Relaxed structures from a DFT study of AlN (P63mc); wurtzite structure, under a constant hydrostatic pressure of 8 GPa, in shear on (0001) along [1-100]

They can include metastable forms, forms that only their symmetry keeps from distorting, and reference structures, such as a clean host or a free molecule. Many lattices were held, and may come from another functional.

The crystal (AlN), relaxed in r2SCAN with the lattice free, under a hydrostatic pressure of 8 GPa:
{"group": "P6_3mc", "cell": {"a": 3.071, "c": 4.909}, "sites": [["Al", "2b", "1/3", "2/3", 0.9973], ["N", "2b", "1/3", "2/3", 0.3797]]}

The crystal (AlN), relaxed in r2SCAN with its shear strain held at 1.4% and its other strains free, under a hydrostatic pressure of 8 GPa:
{"group": "Cm", "cell": {"a": 5.318, "b": 3.071, "c": 4.91, "beta": 90.8}, "sites": [["Al", "2a", 0.1662, 0.5, 0.5026], ["Al", "2a", 0.3328, 0, 0.0026], ["N", "2a", 0.1672, 0.5, 0.1204], ["N", "2a", 0.3338, 0, 0.6204]]}

The crystal (AlN), relaxed in r2SCAN with its shear strain held at 3.5% and its other strains free, under a hydrostatic pressure of 8 GPa:
{"group": "Cm", "cell": {"a": 5.313, "b": 3.072, "c": 4.916, "beta": 92.0}, "sites": [["Al", "2a", 0.1655, 0.5, 0.5024], ["Al", "2a", 0.3321, 0, 0.0024], ["N", "2a", 0.1682, 0.5, 0.1206], ["N", "2a", 0.3342, 0, 0.6206]]}

The crystal (AlN), relaxed in r2SCAN with its shear strain held at 7% and its other strains free, under a hydrostatic pressure of 8 GPa:
{"group": "Cm", "cell": {"a": 5.294, "b": 3.074, "c": 4.937, "beta": 93.99}, "sites": [["Al", "2a", 0.1643, 0.5, 0.5017], ["Al", "2a", 0.3308, 0, 0.0016], ["N", "2a", 0.1704, 0.5, 0.1214], ["N", "2a", 0.3344, 0, 0.6213]]}

The crystal (AlN), relaxed in r2SCAN with its shear strain held at 10.5% and its other strains free, under a hydrostatic pressure of 8 GPa:
{"group": "Cm", "cell": {"a": 5.266, "b": 3.078, "c": 4.967, "beta": 95.96}, "sites": [["Al", "2a", 0.1629, 0.5, 0.5006], ["Al", "2a", 0.3295, 0, 0.0005], ["N", "2a", 0.1733, 0.5, 0.1227], ["N", "2a", 0.3343, 0, 0.6222]]}

The crystal (AlN), relaxed in r2SCAN with its shear strain held at 14% and its other strains free, under a hydrostatic pressure of 8 GPa:
{"group": "Cm", "cell": {"a": 5.23, "b": 3.082, "c": 5.006, "beta": 97.89}, "sites": [["Al", "2a", 0.1612, 0.5, 0.4992], ["Al", "2a", 0.3281, 0, 0.9989], ["N", "2a", 0.1771, 0.5, 0.1244], ["N", "2a", 0.3336, 0, 0.6234]]}

The crystal (AlN), relaxed in r2SCAN with its shear strain held at 17.5% and its other strains free, under a hydrostatic pressure of 8 GPa:
{"group": "Cm", "cell": {"a": 5.189, "b": 3.086, "c": 5.05, "beta": 99.79}, "sites": [["Al", "2a", 0.159, 0.5, 0.4976], ["Al", "2a", 0.3269, 0, 0.9971], ["N", "2a", 0.1817, 0.5, 0.1266], ["N", "2a", 0.3323, 0, 0.6247]]}

The crystal (AlN), relaxed in r2SCAN with its shear strain held at 21% and its other strains free, under a hydrostatic pressure of 8 GPa:
{"group": "Cm", "cell": {"a": 5.145, "b": 3.089, "c": 5.098, "beta": 101.67}, "sites": [["Al", "2a", 0.1559, 0.5, 0.4958], ["Al", "2a", 0.3261, 0, 0.995], ["N", "2a", 0.1875, 0.5, 0.1292], ["N", "2a", 0.3305, 0, 0.626]]}

The crystal (AlN), relaxed in r2SCAN with its shear strain held at 24.5% and its other strains free, under a hydrostatic pressure of 8 GPa:
{"group": "Cm", "cell": {"a": 5.1, "b": 3.089, "c": 5.149, "beta": 103.51}, "sites": [["Al", "2a", 0.1515, 0.5, 0.4936], ["Al", "2a", 0.3259, 0, 0.9927], ["N", "2a", 0.1944, 0.5, 0.1324], ["N", "2a", 0.3282, 0, 0.6273]]}

The crystal (AlN), relaxed in r2SCAN with its shear strain held at 31.5% and its other strains free, under a hydrostatic pressure of 8 GPa:
{"group": "Cm", "cell": {"a": 5.024, "b": 3.068, "c": 5.255, "beta": 107.11}, "sites": [["Al", "2a", 0.1349, 0.5, 0.4876], ["Al", "2a", 0.3296, 0, 0.9873], ["N", "2a", 0.214, 0.5, 0.1411], ["N", "2a", 0.3215, 0, 0.63]]}

The crystal (AlN), relaxed in r2SCAN with its shear strain held at 28% and its other strains free, under a hydrostatic pressure of 8 GPa:
{"group": "Cm", "cell": {"a": 5.059, "b": 3.083, "c": 5.202, "beta": 105.32}, "sites": [["Al", "2a", 0.1447, 0.5, 0.4909], ["Al", "2a", 0.3268, 0, 0.9901], ["N", "2a", 0.2031, 0.5, 0.1364], ["N", "2a", 0.3253, 0, 0.6287]]}

The crystal (AlN), relaxed in PBEsol with the lattice free, under a hydrostatic pressure of 8 GPa:
{"group": "P6_3mc", "cell": {"a": 3.079, "c": 4.914}, "sites": [["Al", "2b", "1/3", "2/3", 0.9971], ["N", "2b", "1/3", "2/3", 0.3799]]}

The crystal (AlN), relaxed in PBEsol with its shear strain held at 1.4% and its other strains free, under a hydrostatic pressure of 8 GPa:
{"group": "Cm", "cell": {"a": 5.332, "b": 3.079, "c": 4.915, "beta": 90.8}, "sites": [["Al", "2a", 0.1662, 0.5, 0.5029], ["Al", "2a", 0.3328, 0, 0.0029], ["N", "2a", 0.1672, 0.5, 0.1201], ["N", "2a", 0.3338, 0, 0.6201]]}

The crystal (AlN), relaxed in PBEsol with its shear strain held at 3.5% and its other strains free, under a hydrostatic pressure of 8 GPa:
{"group": "Cm", "cell": {"a": 5.326, "b": 3.08, "c": 4.922, "beta": 92.0}, "sites": [["Al", "2a", 0.1654, 0.5, 0.5026], ["Al", "2a", 0.3321, 0, 0.0026], ["N", "2a", 0.1683, 0.5, 0.1204], ["N", "2a", 0.3342, 0, 0.6204]]}

The crystal (AlN), relaxed in PBEsol with its shear strain held at 7% and its other strains free, under a hydrostatic pressure of 8 GPa:
{"group": "Cm", "cell": {"a": 5.306, "b": 3.082, "c": 4.942, "beta": 93.99}, "sites": [["Al", "2a", 0.1641, 0.5, 0.5019], ["Al", "2a", 0.3307, 0, 0.0018], ["N", "2a", 0.1706, 0.5, 0.1213], ["N", "2a", 0.3346, 0, 0.6211]]}

The crystal (AlN), relaxed in PBEsol with its shear strain held at 10.5% and its other strains free, under a hydrostatic pressure of 8 GPa:
{"group": "Cm", "cell": {"a": 5.276, "b": 3.086, "c": 4.975, "beta": 95.95}, "sites": [["Al", "2a", 0.1627, 0.5, 0.5007], ["Al", "2a", 0.3292, 0, 0.0005], ["N", "2a", 0.1737, 0.5, 0.1227], ["N", "2a", 0.3344, 0, 0.6222]]}

The crystal (AlN), relaxed in PBEsol with its shear strain held at 14% and its other strains free, under a hydrostatic pressure of 8 GPa:
{"group": "Cm", "cell": {"a": 5.238, "b": 3.09, "c": 5.013, "beta": 97.89}, "sites": [["Al", "2a", 0.1607, 0.5, 0.4992], ["Al", "2a", 0.3278, 0, 0.9989], ["N", "2a", 0.1778, 0.5, 0.1245], ["N", "2a", 0.3336, 0, 0.6235]]}

The crystal (AlN), relaxed in PBEsol with its shear strain held at 17.5% and its other strains free, under a hydrostatic pressure of 8 GPa:
{"group": "Cm", "cell": {"a": 5.193, "b": 3.095, "c": 5.059, "beta": 99.79}, "sites": [["Al", "2a", 0.1583, 0.5, 0.4974], ["Al", "2a", 0.3266, 0, 0.9969], ["N", "2a", 0.1827, 0.5, 0.1269], ["N", "2a", 0.3324, 0, 0.6248]]}

The crystal (AlN), relaxed in PBEsol with its shear strain held at 21% and its other strains free, under a hydrostatic pressure of 8 GPa:
{"group": "Cm", "cell": {"a": 5.148, "b": 3.097, "c": 5.108, "beta": 101.66}, "sites": [["Al", "2a", 0.1549, 0.5, 0.4954], ["Al", "2a", 0.3257, 0, 0.9946], ["N", "2a", 0.1887, 0.5, 0.1299], ["N", "2a", 0.3307, 0, 0.6261]]}

The crystal (AlN), relaxed in PBEsol with its shear strain held at 24.5% and its other strains free, under a hydrostatic pressure of 8 GPa:
{"group": "Cm", "cell": {"a": 5.102, "b": 3.095, "c": 5.159, "beta": 103.5}, "sites": [["Al", "2a", 0.15, 0.5, 0.4929], ["Al", "2a", 0.3255, 0, 0.9921], ["N", "2a", 0.1961, 0.5, 0.1333], ["N", "2a", 0.3284, 0, 0.6276]]}

The crystal (AlN), relaxed in PBEsol with its shear strain held at 28% and its other strains free, under a hydrostatic pressure of 8 GPa:
{"group": "Cm", "cell": {"a": 5.061, "b": 3.087, "c": 5.211, "beta": 105.31}, "sites": [["Al", "2a", 0.1431, 0.5, 0.49], ["Al", "2a", 0.3262, 0, 0.9894], ["N", "2a", 0.205, 0.5, 0.1376], ["N", "2a", 0.3257, 0, 0.629]]}

The crystal (AlN), relaxed in PBEsol with its shear strain held at 31.5% and its other strains free, under a hydrostatic pressure of 8 GPa:
{"group": "Cm", "cell": {"a": 5.027, "b": 3.07, "c": 5.265, "beta": 107.1}, "sites": [["Al", "2a", 0.133, 0.5, 0.4864], ["Al", "2a", 0.3287, 0, 0.9865], ["N", "2a", 0.216, 0.5, 0.1428], ["N", "2a", 0.3223, 0, 0.6303]]}

The crystal (AlN), relaxed in PBEsol with its shear strain held at 26.11% and its other strains free, under a hydrostatic pressure of 8 GPa:
{"group": "Cm", "cell": {"a": 5.082, "b": 3.093, "c": 5.183, "beta": 104.33}, "sites": [["Al", "2a", 0.1471, 0.5, 0.4916], ["Al", "2a", 0.3256, 0, 0.9909], ["N", "2a", 0.2, 0.5, 0.1352], ["N", "2a", 0.3273, 0, 0.6283]]}

The crystal (AlN), relaxed in RPBE with the lattice free, under a hydrostatic pressure of 8 GPa:
{"group": "P6_3mc", "cell": {"a": 3.107, "c": 4.97}, "sites": [["Al", "2b", "1/3", "2/3", 0.9974], ["N", "2b", "1/3", "2/3", 0.3796]]}

The crystal (AlN), relaxed in RPBE with its shear strain held at 1.4% and its other strains free, under a hydrostatic pressure of 8 GPa:
{"group": "Cm", "cell": {"a": 5.38, "b": 3.107, "c": 4.971, "beta": 90.8}, "sites": [["Al", "2a", 0.1662, 0.5, 0.5026], ["Al", "2a", 0.3328, 0, 0.0026], ["N", "2a", 0.1672, 0.5, 0.1204], ["N", "2a", 0.3338, 0, 0.6204]]}

The crystal (AlN), relaxed in RPBE with its shear strain held at 3.5% and its other strains free, under a hydrostatic pressure of 8 GPa:
{"group": "Cm", "cell": {"a": 5.375, "b": 3.108, "c": 4.977, "beta": 92.0}, "sites": [["Al", "2a", 0.1655, 0.5, 0.5024], ["Al", "2a", 0.3321, 0, 0.0023], ["N", "2a", 0.1682, 0.5, 0.1207], ["N", "2a", 0.3342, 0, 0.6206]]}

The crystal (AlN), relaxed in RPBE with its shear strain held at 7% and its other strains free, under a hydrostatic pressure of 8 GPa:
{"group": "Cm", "cell": {"a": 5.356, "b": 3.11, "c": 4.998, "beta": 93.99}, "sites": [["Al", "2a", 0.1643, 0.5, 0.5016], ["Al", "2a", 0.3308, 0, 0.0016], ["N", "2a", 0.1704, 0.5, 0.1214], ["N", "2a", 0.3345, 0, 0.6214]]}

The crystal (AlN), relaxed in RPBE with its shear strain held at 10.5% and its other strains free, under a hydrostatic pressure of 8 GPa:
{"group": "Cm", "cell": {"a": 5.328, "b": 3.114, "c": 5.028, "beta": 95.96}, "sites": [["Al", "2a", 0.1629, 0.5, 0.5006], ["Al", "2a", 0.3295, 0, 0.0004], ["N", "2a", 0.1734, 0.5, 0.1227], ["N", "2a", 0.3343, 0, 0.6223]]}

The crystal (AlN), relaxed in RPBE with its shear strain held at 14% and its other strains free, under a hydrostatic pressure of 8 GPa:
{"group": "Cm", "cell": {"a": 5.292, "b": 3.119, "c": 5.066, "beta": 97.89}, "sites": [["Al", "2a", 0.1611, 0.5, 0.4993], ["Al", "2a", 0.3282, 0, 0.9989], ["N", "2a", 0.1773, 0.5, 0.1244], ["N", "2a", 0.3334, 0, 0.6234]]}

The crystal (AlN), relaxed in RPBE with its shear strain held at 17.5% and its other strains free, under a hydrostatic pressure of 8 GPa:
{"group": "Cm", "cell": {"a": 5.249, "b": 3.123, "c": 5.112, "beta": 99.8}, "sites": [["Al", "2a", 0.1589, 0.5, 0.4976], ["Al", "2a", 0.327, 0, 0.9971], ["N", "2a", 0.182, 0.5, 0.1266], ["N", "2a", 0.3322, 0, 0.6247]]}

The crystal (AlN), relaxed in RPBE with its shear strain held at 21% and its other strains free, under a hydrostatic pressure of 8 GPa:
{"group": "Cm", "cell": {"a": 5.205, "b": 3.126, "c": 5.161, "beta": 101.67}, "sites": [["Al", "2a", 0.1558, 0.5, 0.4958], ["Al", "2a", 0.3261, 0, 0.9949], ["N", "2a", 0.1877, 0.5, 0.1293], ["N", "2a", 0.3304, 0, 0.626]]}

The crystal (AlN), relaxed in RPBE with its shear strain held at 24.5% and its other strains free, under a hydrostatic pressure of 8 GPa:
{"group": "Cm", "cell": {"a": 5.157, "b": 3.127, "c": 5.213, "beta": 103.51}, "sites": [["Al", "2a", 0.1517, 0.5, 0.4936], ["Al", "2a", 0.3257, 0, 0.9926], ["N", "2a", 0.1946, 0.5, 0.1324], ["N", "2a", 0.328, 0, 0.6273]]}

The crystal (AlN), relaxed in RPBE with its shear strain held at 31.5% and its other strains free, under a hydrostatic pressure of 8 GPa:
{"group": "Cm", "cell": {"a": 5.085, "b": 3.105, "c": 5.319, "beta": 107.12}, "sites": [["Al", "2a", 0.1356, 0.5, 0.4879], ["Al", "2a", 0.3289, 0, 0.9873], ["N", "2a", 0.2136, 0.5, 0.1409], ["N", "2a", 0.3219, 0, 0.6299]]}

The crystal (AlN), relaxed in RPBE with its shear strain held at 28% and its other strains free, under a hydrostatic pressure of 8 GPa:
{"group": "Cm", "cell": {"a": 5.119, "b": 3.119, "c": 5.265, "beta": 105.33}, "sites": [["Al", "2a", 0.1449, 0.5, 0.491], ["Al", "2a", 0.3265, 0, 0.99], ["N", "2a", 0.2032, 0.5, 0.1363], ["N", "2a", 0.3254, 0, 0.6287]]}
